Relaxed structures from a DFT study of these cases:
- bis(cyclopentadienyl)dihydridomolybdenum adsorbed on bare Ru(0001)
- the reaction MoCp2H2 → C10H11Mo* + H* (by C-H scission; MoCp2H2 = bis(cyclopentadienyl)dihydridomolybdenum) on bare Ru(0001)
- the reaction MoCp2H2 → MoH(C5H5)2* + H* (MoCp2H2 = bis(cyclopentadienyl)dihydridomolybdenum) on bare Ru(0001)

They can include metastable forms and reference structures, such as a clean host or a free molecule. Learned potentials proposed many of the starting structures, and made any amorphous part.

A slab (C10H12MoRu64), relaxed in r2SCAN+rVV10 with the first 32 atoms held:
87
Lattice="10.788 0 0 -5.394 9.3427 0 0 0 27.5" pbc="T T F"
Ru 0 1.557 6
Ru 2.697 1.557 6
Ru 5.394 1.557 6
Ru 8.091 1.557 6
Ru -1.348 3.893 6
Ru 1.348 3.893 6
Ru 4.045 3.893 6
Ru 6.743 3.893 6
Ru -2.697 6.228 6
Ru 0 6.228 6
Ru 2.697 6.228 6
Ru 5.394 6.228 6
Ru -4.045 8.564 6
Ru -1.348 8.564 6
Ru 1.348 8.564 6
Ru 4.045 8.564 6
Ru 1.348 0.779 8.126
Ru 4.045 0.779 8.126
Ru 6.743 0.779 8.126
Ru 9.44 0.779 8.126
Ru 0 3.114 8.126
Ru 2.697 3.114 8.126
Ru 5.394 3.114 8.126
Ru 8.091 3.114 8.126
Ru -1.348 5.45 8.126
Ru 1.348 5.45 8.126
Ru 4.045 5.45 8.126
Ru 6.743 5.45 8.126
Ru -2.697 7.786 8.126
Ru 0 7.786 8.126
Ru 2.697 7.786 8.126
Ru 5.394 7.786 8.126
Ru -0.008 1.557 10.242
Ru 8.077 1.565 10.234
Ru -1.347 3.892 10.247
Ru -2.698 6.228 10.244
Ru -0.002 6.23 10.239
Ru 5.388 6.228 10.25
Ru -1.348 8.566 10.244
Ru 1.35 8.563 10.247
Ru 4.042 8.571 10.242
Ru 2.694 1.563 10.25
Ru 5.39 1.556 10.256
Ru 1.352 3.895 10.252
Ru 4.038 3.897 10.259
Ru 6.741 3.897 10.256
Ru 2.697 6.225 10.252
Ru -4.043 8.563 10.252
Ru 1.347 0.765 12.336
Ru 4.076 0.81 12.287
Ru 6.677 0.754 12.319
Ru 2.706 3.129 12.301
Ru 5.379 3.123 12.301
Ru 0.011 3.153 12.286
Ru 8.08 3.184 12.319
Ru -1.333 5.399 12.289
Ru 4.037 5.435 12.301
Ru 6.731 5.408 12.287
Ru 1.333 5.459 12.309
Ru -2.698 7.786 12.342
Ru 0.052 7.798 12.289
Ru 2.669 7.757 12.286
Ru 5.404 7.794 12.335
Ru 9.455 0.771 12.394
H 8.019 1.599 13.274
H -1.766 7.249 13.924
H 1.788 0.753 14.066
H 5.628 7.423 14.068
C 9.836 0.555 14.394
C -2.492 7.666 14.717
H 0.244 2.381 14.935
H 3.45 7.955 14.941
Mo -4.448 8.797 15.034
H 3.872 0.285 15.206
C -0.197 1.444 15.248
H 7.079 5.845 15.198
C 4.045 8.804 15.251
C -3.343 6.814 15.507
C -2.181 8.826 15.511
C -0.093 0.884 16.54
C 4.585 8.994 16.542
C -3.566 7.459 16.74
C -2.853 8.694 16.743
H 0.425 1.318 17.382
H 4.467 8.331 17.385
H 6.61 7.083 17.546
H 2.56 0.066 17.55

A slab (C10H12MoRu64), relaxed in r2SCAN+rVV10 with the first 32 atoms held:
87
Lattice="10.788 0 0 -5.394 9.3427 0 0 0 27.5" pbc="T T F"
Ru 0 1.557 6
Ru 2.697 1.557 6
Ru 5.394 1.557 6
Ru 8.091 1.557 6
Ru -1.348 3.893 6
Ru 1.348 3.893 6
Ru 4.045 3.893 6
Ru 6.743 3.893 6
Ru -2.697 6.228 6
Ru 0 6.228 6
Ru 2.697 6.228 6
Ru 5.394 6.228 6
Ru -4.045 8.564 6
Ru -1.348 8.564 6
Ru 1.348 8.564 6
Ru 4.045 8.564 6
Ru 1.348 0.779 8.126
Ru 4.045 0.779 8.126
Ru 6.743 0.779 8.126
Ru 9.44 0.779 8.126
Ru 0 3.114 8.126
Ru 2.697 3.114 8.126
Ru 5.394 3.114 8.126
Ru 8.091 3.114 8.126
Ru -1.348 5.45 8.126
Ru 1.348 5.45 8.126
Ru 4.045 5.45 8.126
Ru 6.743 5.45 8.126
Ru -2.697 7.786 8.126
Ru 0 7.786 8.126
Ru 2.697 7.786 8.126
Ru 5.394 7.786 8.126
Ru -0.001 1.569 10.235
Ru 2.695 1.557 10.246
Ru 8.088 1.556 10.246
Ru -1.352 3.898 10.241
Ru 1.348 3.897 10.241
Ru -2.702 6.235 10.233
Ru -0.002 6.225 10.245
Ru 2.7 6.237 10.233
Ru 5.392 6.218 10.242
Ru -4.053 8.563 10.25
Ru 4.049 8.562 10.249
Ru 5.392 1.551 10.26
Ru 4.04 3.889 10.255
Ru 6.743 3.889 10.256
Ru -1.349 8.568 10.252
Ru 1.347 8.567 10.252
Ru 1.326 0.768 12.33
Ru 4.058 0.78 12.299
Ru 6.724 0.78 12.298
Ru 9.455 0.766 12.33
Ru 2.728 3.116 12.288
Ru 5.39 3.096 12.3
Ru 8.052 3.117 12.288
Ru 3.976 5.396 12.309
Ru 6.806 5.396 12.31
Ru -1.399 5.497 12.311
Ru 1.391 5.497 12.31
Ru -2.662 7.78 12.282
Ru -0.003 7.783 12.307
Ru 2.658 7.779 12.283
Ru -0.004 3.114 12.405
Ru 5.392 7.769 12.406
H -0.002 4.789 13.277
H 5.391 6.036 13.255
H 9.242 0.74 14.103
H 1.537 0.752 14.104
C -0.009 2.901 14.454
C 5.398 7.932 14.461
Mo -0.005 0.745 15.049
H 2.172 2.815 15.002
H 8.597 2.805 14.996
H -3.209 8.033 15.005
H 3.216 8.015 15.008
C -1.158 2.71 15.307
C 1.138 2.716 15.311
C -4.242 8.127 15.315
C 4.249 8.118 15.317
C -0.723 2.33 16.597
C 0.701 2.334 16.599
C -4.679 8.507 16.604
C 4.685 8.502 16.605
H 1.334 2.089 17.44
H 9.431 2.082 17.436
H 4.052 8.748 17.445
H -4.047 8.758 17.443

A slab (C10H12MoRu64), relaxed in r2SCAN+rVV10 with the first 32 atoms held:
87
Lattice="10.788 0 0 -5.394 9.3427 0 0 0 27.5" pbc="T T F"
Ru 0 1.557 6
Ru 2.697 1.557 6
Ru 5.394 1.557 6
Ru 8.091 1.557 6
Ru -1.348 3.893 6
Ru 1.348 3.893 6
Ru 4.045 3.893 6
Ru 6.743 3.893 6
Ru -2.697 6.228 6
Ru 0 6.228 6
Ru 2.697 6.228 6
Ru 5.394 6.228 6
Ru -4.045 8.564 6
Ru -1.348 8.564 6
Ru 1.348 8.564 6
Ru 4.045 8.564 6
Ru 1.348 0.779 8.126
Ru 4.045 0.779 8.126
Ru 6.743 0.779 8.126
Ru 9.44 0.779 8.126
Ru 0 3.114 8.126
Ru 2.697 3.114 8.126
Ru 5.394 3.114 8.126
Ru 8.091 3.114 8.126
Ru -1.348 5.45 8.126
Ru 1.348 5.45 8.126
Ru 4.045 5.45 8.126
Ru 6.743 5.45 8.126
Ru -2.697 7.786 8.126
Ru 0 7.786 8.126
Ru 2.697 7.786 8.126
Ru 5.394 7.786 8.126
Ru -0.002 1.546 10.235
Ru 2.695 1.562 10.247
Ru 5.391 1.557 10.239
Ru 8.09 1.562 10.248
Ru -1.348 3.89 10.242
Ru 1.344 3.89 10.243
Ru -2.703 6.227 10.25
Ru -1.353 8.567 10.245
Ru 1.349 8.567 10.244
Ru 4.046 3.898 10.252
Ru 6.74 3.897 10.252
Ru -0.002 6.235 10.251
Ru 2.697 6.227 10.25
Ru 5.392 6.222 10.259
Ru -4.043 8.564 10.256
Ru 4.039 8.564 10.256
Ru 1.398 0.739 12.319
Ru 9.382 0.738 12.319
Ru 4.005 0.822 12.29
Ru 6.774 0.823 12.29
Ru 2.734 3.109 12.285
Ru 5.391 3.1 12.309
Ru 8.049 3.109 12.286
Ru -1.341 5.46 12.335
Ru 1.33 5.461 12.336
Ru 4.059 5.456 12.301
Ru 6.722 5.454 12.301
Ru -2.743 7.803 12.286
Ru -0.004 7.79 12.343
Ru 2.735 7.801 12.287
Ru 5.39 7.773 12.301
Ru -0.003 3.137 12.393
H -0.005 1.48 13.273
H -0.005 8.856 13.924
H -1.553 5.826 14.069
H 1.539 5.841 14.066
C 0.001 3.565 14.395
C -0.011 8.016 14.715
H 2.181 3.688 14.935
H 8.611 3.672 14.943
Mo -0.006 5.756 15.036
C 1.148 3.773 15.248
H -2.199 7.871 15.189
H 2.171 7.876 15.213
C -1.144 3.765 15.253
C -1.176 7.706 15.502
C 1.146 7.707 15.515
C -0.709 4.134 16.544
C 0.716 4.14 16.542
C -0.734 7.19 16.737
C 0.691 7.191 16.745
H -1.342 4.361 17.389
H 1.352 4.37 17.383
H -1.37 6.848 17.539
H 1.317 6.848 17.554

A slab (C10H12MoRu64), relaxed in r2SCAN+rVV10 with the first 32 atoms held:
87
Lattice="10.788 0 0 -5.394 9.3427 0 0 0 27.5" pbc="T T F"
Ru 0 1.557 6
Ru 2.697 1.557 6
Ru 5.394 1.557 6
Ru 8.091 1.557 6
Ru -1.348 3.893 6
Ru 1.348 3.893 6
Ru 4.045 3.893 6
Ru 6.743 3.893 6
Ru -2.697 6.228 6
Ru 0 6.228 6
Ru 2.697 6.228 6
Ru 5.394 6.228 6
Ru -4.045 8.564 6
Ru -1.348 8.564 6
Ru 1.348 8.564 6
Ru 4.045 8.564 6
Ru 1.348 0.779 8.126
Ru 4.045 0.779 8.126
Ru 6.743 0.779 8.126
Ru 9.44 0.779 8.126
Ru 0 3.114 8.126
Ru 2.697 3.114 8.126
Ru 5.394 3.114 8.126
Ru 8.091 3.114 8.126
Ru -1.348 5.45 8.126
Ru 1.348 5.45 8.126
Ru 4.045 5.45 8.126
Ru 6.743 5.45 8.126
Ru -2.697 7.786 8.126
Ru 0 7.786 8.126
Ru 2.697 7.786 8.126
Ru 5.394 7.786 8.126
Ru -0.011 1.56 10.234
Ru 5.39 1.558 10.248
Ru -1.348 3.899 10.247
Ru 1.348 3.897 10.242
Ru 4.048 3.89 10.244
Ru -2.702 6.219 10.235
Ru 0.003 6.233 10.248
Ru 2.702 6.228 10.241
Ru 5.384 6.232 10.247
Ru -4.063 8.57 10.238
Ru 1.344 8.568 10.243
Ru 4.042 8.562 10.245
Ru 2.686 1.557 10.268
Ru 8.085 1.56 10.252
Ru 6.743 3.895 10.256
Ru -1.333 8.573 10.254
Ru 6.761 0.787 12.295
Ru 9.371 0.781 12.313
Ru 5.434 3.127 12.281
Ru 8.079 3.131 12.3
Ru -0.028 3.175 12.304
Ru -1.331 5.419 12.285
Ru 6.741 5.406 12.286
Ru 1.309 5.47 12.291
Ru 4.066 5.473 12.308
Ru -2.666 7.778 12.271
Ru 0.051 7.77 12.286
Ru 2.682 7.795 12.319
Ru 1.366 0.773 12.367
Ru 4.04 0.754 12.366
Ru 2.712 3.102 12.35
Ru 5.424 7.803 12.413
H -0.092 1.64 13.279
H 4.056 7.01 13.401
H 2.864 4.1 13.964
H -2.483 7.17 14.117
H 4.085 0.449 14.161
C -4.422 8.446 14.171
C -3.148 7.925 14.616
C 2.809 3.183 14.66
Mo 2.458 0.884 14.896
H 4.968 2.675 14.968
C 3.955 2.661 15.35
H 0.661 3.277 15.275
C -4.917 9.159 15.324
H 10.326 0.353 15.352
C 1.665 2.938 15.489
C -2.886 8.24 15.979
C -4.029 8.964 16.425
C 3.541 2.109 16.574
H -2.067 7.869 16.576
C 2.129 2.298 16.671
H 4.179 1.637 17.305
H -4.202 9.276 17.442
H 1.519 2.044 17.521

A slab (C10H12MoRu64), relaxed in r2SCAN+rVV10 with the first 32 atoms held:
87
Lattice="10.788 0 0 -5.394 9.3427 0 0 0 27.5" pbc="T T F"
Ru 0 1.557 6
Ru 2.697 1.557 6
Ru 5.394 1.557 6
Ru 8.091 1.557 6
Ru -1.348 3.893 6
Ru 1.348 3.893 6
Ru 4.045 3.893 6
Ru 6.743 3.893 6
Ru -2.697 6.228 6
Ru 0 6.228 6
Ru 2.697 6.228 6
Ru 5.394 6.228 6
Ru -4.045 8.564 6
Ru -1.348 8.564 6
Ru 1.348 8.564 6
Ru 4.045 8.564 6
Ru 1.348 0.779 8.126
Ru 4.045 0.779 8.126
Ru 6.743 0.779 8.126
Ru 9.44 0.779 8.126
Ru 0 3.114 8.126
Ru 2.697 3.114 8.126
Ru 5.394 3.114 8.126
Ru 8.091 3.114 8.126
Ru -1.348 5.45 8.126
Ru 1.348 5.45 8.126
Ru 4.045 5.45 8.126
Ru 6.743 5.45 8.126
Ru -2.697 7.786 8.126
Ru 0 7.786 8.126
Ru 2.697 7.786 8.126
Ru 5.394 7.786 8.126
Ru 2.697 1.563 10.243
Ru 5.389 1.556 10.247
Ru 8.086 1.56 10.244
Ru -1.35 3.899 10.25
Ru 1.352 3.894 10.242
Ru 4.055 3.901 10.235
Ru 2.692 6.227 10.247
Ru 1.347 8.567 10.239
Ru 4.044 8.562 10.244
Ru -0.006 1.555 10.251
Ru 6.743 3.891 10.256
Ru -2.692 6.234 10.259
Ru -0.005 6.229 10.252
Ru 5.391 6.235 10.256
Ru -4.044 8.565 10.25
Ru -1.353 8.561 10.252
Ru 4.068 0.749 12.285
Ru 1.33 0.789 12.336
Ru 6.684 0.792 12.291
Ru 9.434 0.779 12.343
Ru -0.005 3.103 12.335
Ru 5.453 3.091 12.319
Ru 8.053 3.146 12.287
Ru -1.362 5.465 12.301
Ru 1.332 5.489 12.286
Ru 4.052 5.519 12.319
Ru 6.752 5.46 12.301
Ru 2.674 7.735 12.29
Ru 5.4 7.744 12.287
Ru -2.695 7.771 12.301
Ru 0.011 7.796 12.309
Ru 2.676 3.106 12.395
H 4.113 3.936 13.273
H 8.506 0.244 13.914
H 1.11 0.414 14.066
H -0.425 3.103 14.067
C 2.308 2.885 14.396
C 9.237 0.669 14.704
H 3.291 0.935 14.934
H 1.124 4.717 14.946
Mo 0.407 1.794 15.033
C 2.701 1.787 15.248
H 8.27 2.634 15.187
H 5.055 8.189 15.197
C 1.561 3.776 15.254
C 8.924 1.83 15.497
C 4.689 9.16 15.502
C 2.165 1.975 16.541
C 1.456 3.211 16.545
C 10.3 0.463 16.735
C 9.589 1.699 16.732
H 2.281 1.307 17.381
H 0.94 3.644 17.389
H 0.119 0.087 17.545
H -1.221 2.416 17.538

A slab (C10H12MoRu64), relaxed in r2SCAN+rVV10 with the first 32 atoms held:
87
Lattice="10.788 0 0 -5.394 9.3427 0 0 0 27.5" pbc="T T F"
Ru 0 1.557 6
Ru 2.697 1.557 6
Ru 5.394 1.557 6
Ru 8.091 1.557 6
Ru -1.348 3.893 6
Ru 1.348 3.893 6
Ru 4.045 3.893 6
Ru 6.743 3.893 6
Ru -2.697 6.228 6
Ru 0 6.228 6
Ru 2.697 6.228 6
Ru 5.394 6.228 6
Ru -4.045 8.564 6
Ru -1.348 8.564 6
Ru 1.348 8.564 6
Ru 4.045 8.564 6
Ru 1.348 0.779 8.126
Ru 4.045 0.779 8.126
Ru 6.743 0.779 8.126
Ru 9.44 0.779 8.126
Ru 0 3.114 8.126
Ru 2.697 3.114 8.126
Ru 5.394 3.114 8.126
Ru 8.091 3.114 8.126
Ru -1.348 5.45 8.126
Ru 1.348 5.45 8.126
Ru 4.045 5.45 8.126
Ru 6.743 5.45 8.126
Ru -2.697 7.786 8.126
Ru 0 7.786 8.126
Ru 2.697 7.786 8.126
Ru 5.394 7.786 8.126
Ru -1.347 3.895 10.246
Ru 1.342 3.89 10.244
Ru 4.049 3.892 10.248
Ru 6.738 3.895 10.248
Ru 0 1.562 10.251
Ru 2.694 1.551 10.251
Ru 5.39 1.562 10.25
Ru 8.089 1.559 10.252
Ru -2.699 6.227 10.257
Ru -0.008 6.238 10.258
Ru 2.696 6.231 10.256
Ru 5.394 6.235 10.262
Ru -4.053 8.57 10.259
Ru -1.347 8.57 10.26
Ru 1.349 8.563 10.252
Ru 4.04 8.563 10.253
Ru 1.338 0.777 12.304
Ru 4.048 0.776 12.303
Ru 6.74 0.781 12.306
Ru 9.436 0.784 12.306
Ru -0.041 3.086 12.291
Ru 2.698 3.116 12.338
Ru 5.429 3.088 12.291
Ru 8.091 3.123 12.306
Ru -1.38 5.454 12.297
Ru 1.325 5.464 12.312
Ru 4.066 5.456 12.331
Ru 6.764 5.454 12.298
Ru -2.7 7.784 12.306
Ru -0.019 7.814 12.299
Ru 2.696 7.825 12.3
Ru 5.402 7.811 12.301
C 2.734 4.423 14.215
H 2.718 3.27 14.278
H 0.524 4.911 14.572
C 1.56 5.216 14.67
H 4.905 4.776 14.792
C 3.893 5.149 14.769
C 3.435 6.323 15.431
C 2.026 6.376 15.39
H 1.406 7.182 15.749
H 4.079 7.054 15.891
H 1.56 1.599 16.212
H -0.305 3.537 16.29
Mo 2.515 4.433 16.503
H 3.991 3.645 16.624
C 1.519 2.413 16.92
C 0.535 3.447 16.964
H 3.439 5.321 17.589
C 2.422 2.647 17.992
C 0.84 4.323 18.051
H 3.282 2.044 18.231
H 0.275 5.188 18.359
C 2.008 3.815 18.683
H 2.501 4.249 19.536

A slab (C10H12MoRu64), relaxed in r2SCAN+rVV10 with the first 32 atoms held:
87
Lattice="10.788 0 0 -5.394 9.3427 0 0 0 27.5" pbc="T T F"
Ru 0 1.557 6
Ru 2.697 1.557 6
Ru 5.394 1.557 6
Ru 8.091 1.557 6
Ru -1.348 3.893 6
Ru 1.348 3.893 6
Ru 4.045 3.893 6
Ru 6.743 3.893 6
Ru -2.697 6.228 6
Ru 0 6.228 6
Ru 2.697 6.228 6
Ru 5.394 6.228 6
Ru -4.045 8.564 6
Ru -1.348 8.564 6
Ru 1.348 8.564 6
Ru 4.045 8.564 6
Ru 1.348 0.779 8.126
Ru 4.045 0.779 8.126
Ru 6.743 0.779 8.126
Ru 9.44 0.779 8.126
Ru 0 3.114 8.126
Ru 2.697 3.114 8.126
Ru 5.394 3.114 8.126
Ru 8.091 3.114 8.126
Ru -1.348 5.45 8.126
Ru 1.348 5.45 8.126
Ru 4.045 5.45 8.126
Ru 6.743 5.45 8.126
Ru -2.697 7.786 8.126
Ru 0 7.786 8.126
Ru 2.697 7.786 8.126
Ru 5.394 7.786 8.126
Ru -1.349 3.894 10.245
Ru 6.739 3.893 10.245
Ru 2.695 6.228 10.25
Ru -0.004 1.561 10.253
Ru 2.694 1.557 10.264
Ru 5.393 1.561 10.253
Ru 8.089 1.558 10.251
Ru 1.341 3.894 10.25
Ru 4.05 3.894 10.251
Ru -2.699 6.227 10.257
Ru -0.006 6.234 10.258
Ru 5.394 6.233 10.258
Ru -4.052 8.57 10.257
Ru -1.347 8.569 10.258
Ru 1.35 8.562 10.258
Ru 4.039 8.563 10.257
Ru 1.336 0.78 12.307
Ru 4.051 0.78 12.307
Ru 6.738 0.788 12.306
Ru 9.437 0.788 12.306
Ru -0.033 3.087 12.293
Ru 2.693 3.085 12.31
Ru 5.421 3.087 12.293
Ru 8.088 3.122 12.309
Ru -1.381 5.452 12.295
Ru 1.318 5.456 12.319
Ru 4.068 5.458 12.322
Ru 6.767 5.452 12.294
Ru -2.701 7.783 12.304
Ru -0.029 7.816 12.294
Ru 2.693 7.817 12.314
Ru 5.417 7.814 12.294
H 2.704 3.482 14.401
C 2.697 4.584 14.438
C 1.506 5.406 14.673
C 3.875 5.422 14.681
H 0.487 5.049 14.755
H 4.898 5.08 14.765
C 1.974 6.724 15.026
C 3.387 6.733 15.031
H 1.337 7.562 15.261
H 4.011 7.579 15.27
H 2.701 2.191 16.287
Mo 2.685 5.134 16.61
C 2.694 2.933 17.072
H 1.617 6.222 17.313
H 3.745 6.227 17.317
H 0.505 3.259 17.446
H 4.878 3.281 17.465
C 1.53 3.492 17.686
C 3.848 3.505 17.695
C 1.973 4.388 18.698
C 3.388 4.396 18.704
H 1.337 4.974 19.342
H 4.012 4.988 19.352

A slab (C10H12MoRu64), relaxed in r2SCAN+rVV10 with the first 32 atoms held:
87
Lattice="10.788 0 0 -5.394 9.3427 0 0 0 27.5" pbc="T T F"
Ru 0 1.557 6
Ru 2.697 1.557 6
Ru 5.394 1.557 6
Ru 8.091 1.557 6
Ru -1.348 3.893 6
Ru 1.348 3.893 6
Ru 4.045 3.893 6
Ru 6.743 3.893 6
Ru -2.697 6.228 6
Ru 0 6.228 6
Ru 2.697 6.228 6
Ru 5.394 6.228 6
Ru -4.045 8.564 6
Ru -1.348 8.564 6
Ru 1.348 8.564 6
Ru 4.045 8.564 6
Ru 1.348 0.779 8.126
Ru 4.045 0.779 8.126
Ru 6.743 0.779 8.126
Ru 9.44 0.779 8.126
Ru 0 3.114 8.126
Ru 2.697 3.114 8.126
Ru 5.394 3.114 8.126
Ru 8.091 3.114 8.126
Ru -1.348 5.45 8.126
Ru 1.348 5.45 8.126
Ru 4.045 5.45 8.126
Ru 6.743 5.45 8.126
Ru -2.697 7.786 8.126
Ru 0 7.786 8.126
Ru 2.697 7.786 8.126
Ru 5.394 7.786 8.126
Ru -0.002 1.557 10.239
Ru 2.67 1.57 10.228
Ru 5.394 1.589 10.215
Ru -1.365 8.549 10.219
Ru -4.032 8.56 10.249
Ru 1.378 8.552 10.231
Ru 8.095 1.565 10.252
Ru -1.354 3.899 10.265
Ru 1.349 3.895 10.256
Ru 4.053 3.887 10.254
Ru 6.741 3.885 10.25
Ru -2.692 6.234 10.261
Ru -0.003 6.224 10.254
Ru 2.696 6.235 10.257
Ru 5.391 6.232 10.256
Ru 4.037 8.566 10.252
H 0.077 9.306 11.517
Ru 4.019 0.79 12.336
Ru 9.456 0.787 12.288
Ru -0.014 3.123 12.306
Ru 8.108 3.132 12.294
Ru 5.416 3.166 12.305
Ru -1.343 5.425 12.3
Ru 1.342 5.442 12.292
Ru 6.735 5.435 12.315
Ru 4.047 5.451 12.295
Ru -2.723 7.774 12.335
Ru 2.729 7.766 12.31
Ru 5.385 7.803 12.315
Ru 1.288 0.751 12.36
Ru 2.696 3.197 12.396
Ru 6.806 0.818 12.463
Ru 0.01 7.715 12.461
H 6.74 6.983 13.396
H 3.155 3.206 14.101
C 4.439 0.473 14.395
Mo 2.558 1.465 14.375
C 5.776 1.097 14.488
C -0.689 8.363 14.499
C 6.79 0.092 14.571
C 0.717 8.124 14.57
H 5.917 2.124 14.809
H -1.438 7.655 14.841
H 7.758 0.24 15.033
H 1.166 7.239 15.004
H -0.106 0.266 15.233
H 0.017 2.956 15.293
C 0.688 0.857 15.661
C 0.746 2.276 15.712
C 1.853 0.351 16.305
C 1.951 2.641 16.366
H -3.288 8.651 16.423
H 2.299 3.65 16.524
C 2.63 1.457 16.744
H 3.585 1.403 17.242

A slab (C10H12MoRu64), relaxed in r2SCAN+rVV10 with the first 32 atoms held:
87
Lattice="10.788 0 0 -5.394 9.3427 0 0 0 27.5" pbc="T T F"
Ru 0 1.557 6
Ru 2.697 1.557 6
Ru 5.394 1.557 6
Ru 8.091 1.557 6
Ru -1.348 3.893 6
Ru 1.348 3.893 6
Ru 4.045 3.893 6
Ru 6.743 3.893 6
Ru -2.697 6.228 6
Ru 0 6.228 6
Ru 2.697 6.228 6
Ru 5.394 6.228 6
Ru -4.045 8.564 6
Ru -1.348 8.564 6
Ru 1.348 8.564 6
Ru 4.045 8.564 6
Ru 1.348 0.779 8.126
Ru 4.045 0.779 8.126
Ru 6.743 0.779 8.126
Ru 9.44 0.779 8.126
Ru 0 3.114 8.126
Ru 2.697 3.114 8.126
Ru 5.394 3.114 8.126
Ru 8.091 3.114 8.126
Ru -1.348 5.45 8.126
Ru 1.348 5.45 8.126
Ru 4.045 5.45 8.126
Ru 6.743 5.45 8.126
Ru -2.697 7.786 8.126
Ru 0 7.786 8.126
Ru 2.697 7.786 8.126
Ru 5.394 7.786 8.126
Ru 8.098 1.539 10.195
Ru 5.392 1.562 10.246
Ru -1.334 3.873 10.22
Ru 6.732 3.907 10.216
Ru 0.019 6.219 10.232
Ru -1.364 8.575 10.24
Ru 1.35 8.555 10.246
Ru 0.008 1.557 10.26
Ru 2.694 1.56 10.27
Ru 1.342 3.898 10.277
Ru 4.044 3.902 10.263
Ru -2.712 6.248 10.256
Ru 2.693 6.219 10.265
Ru 5.389 6.239 10.256
Ru -4.04 8.565 10.251
Ru 4.058 8.563 10.26
Ru 8.045 3.075 12.231
Ru 1.346 0.779 12.309
Ru 4.034 0.812 12.325
Ru 6.797 0.806 12.257
Ru 9.443 0.765 12.285
Ru 2.675 3.144 12.336
Ru 5.397 3.128 12.307
Ru -1.384 5.461 12.301
Ru 4.035 5.463 12.312
Ru 2.754 7.822 12.288
Ru 5.407 7.786 12.299
Ru 0.048 7.865 12.338
Ru -0.014 3.095 12.378
Ru 6.751 5.425 12.369
Ru 1.408 5.465 12.43
Ru -2.656 7.804 12.398
H 4.065 2.355 13.401
C 0.366 6.379 13.968
H -0.383 3.501 14.106
H 7.235 5.218 14.103
C -1.075 6.049 14.286
Mo -2.173 3.962 14.407
C -1.786 7.363 14.45
C 0.555 7.751 14.415
C -0.735 8.359 14.541
H 1.497 8.208 14.704
H 4.489 0.032 14.885
H 6.887 1.391 14.858
H -2.674 7.449 15.071
H -1.077 5.372 15.203
C 7.434 2.136 15.418
H 9.493 1.29 15.508
H 5.897 3.71 15.749
C 8.804 2.08 15.772
C 6.904 3.354 15.908
C -1.673 3.247 16.534
C 7.93 4.037 16.617
H -0.716 3.476 16.976
H 7.825 4.988 17.117

A slab (C10H12MoRu64), relaxed in r2SCAN+rVV10 with the first 32 atoms held:
87
Lattice="10.788 0 0 -5.394 9.3427 0 0 0 27.5" pbc="T T F"
Ru 0 1.557 6
Ru 2.697 1.557 6
Ru 5.394 1.557 6
Ru 8.091 1.557 6
Ru -1.348 3.893 6
Ru 1.349 3.893 6
Ru 4.046 3.893 6
Ru 6.743 3.893 6
Ru -2.697 6.229 6
Ru 0 6.229 6
Ru 2.697 6.229 6
Ru 5.394 6.229 6
Ru -4.045 8.564 6
Ru -1.348 8.564 6
Ru 1.349 8.564 6
Ru 4.046 8.564 6
Ru 1.349 0.779 8.126
Ru 4.045 0.779 8.126
Ru 6.743 0.779 8.126
Ru 9.44 0.779 8.126
Ru 0 3.114 8.126
Ru 2.697 3.114 8.126
Ru 5.394 3.114 8.126
Ru 8.091 3.114 8.126
Ru -1.348 5.45 8.126
Ru 1.349 5.45 8.126
Ru 4.046 5.45 8.126
Ru 6.743 5.45 8.126
Ru -2.697 7.786 8.126
Ru 0 7.786 8.126
Ru 2.697 7.786 8.126
Ru 5.394 7.786 8.126
Ru 8.094 1.544 10.22
Ru 5.39 1.561 10.249
Ru -1.349 3.888 10.231
Ru 6.732 3.904 10.233
Ru -0.001 6.219 10.225
Ru -1.347 8.572 10.236
Ru 1.353 8.563 10.241
Ru 0.01 1.569 10.266
Ru 2.697 1.56 10.258
Ru 1.337 3.897 10.272
Ru 4.043 3.898 10.252
Ru -2.7 6.237 10.273
Ru 2.696 6.23 10.257
Ru 5.393 6.238 10.252
Ru -4.05 8.567 10.258
Ru 4.049 8.553 10.262
Ru 1.32 0.811 12.299
Ru 4.035 0.811 12.303
Ru 6.768 0.793 12.267
Ru 9.439 0.764 12.293
Ru 2.687 3.131 12.303
Ru 5.375 3.11 12.289
Ru 8.026 3.055 12.274
Ru 4.037 5.449 12.302
Ru 1.393 5.459 12.298
Ru 2.733 7.796 12.291
Ru 5.373 7.79 12.302
Ru 0.01 3.119 12.385
Ru 6.745 5.4 12.364
Ru -1.362 5.513 12.38
Ru 0.049 7.82 12.36
Ru -2.711 7.863 12.401
H 7.213 4.889 14.031
H -0.144 3.727 14.088
Mo -1.965 3.906 14.409
C -1.39 6.261 14.425
C -0.101 7.005 14.409
C -0.371 8.413 14.428
C -1.834 8.597 14.433
C -2.453 7.309 14.471
H 3.089 0.152 14.822
H 0.811 6.566 14.8
H 0.303 9.152 14.844
H 8.448 0.85 14.918
H -3.415 7.119 14.929
H 6.323 2.467 15.28
H -1.412 5.577 15.327
C 8.443 1.788 15.456
C 7.323 2.638 15.651
H -0.217 2.006 16.07
C -1.225 2.39 16.082
C 7.745 3.755 16.437
C -1.655 3.588 16.708
H 7.115 4.559 16.784
H -1.029 4.262 17.273
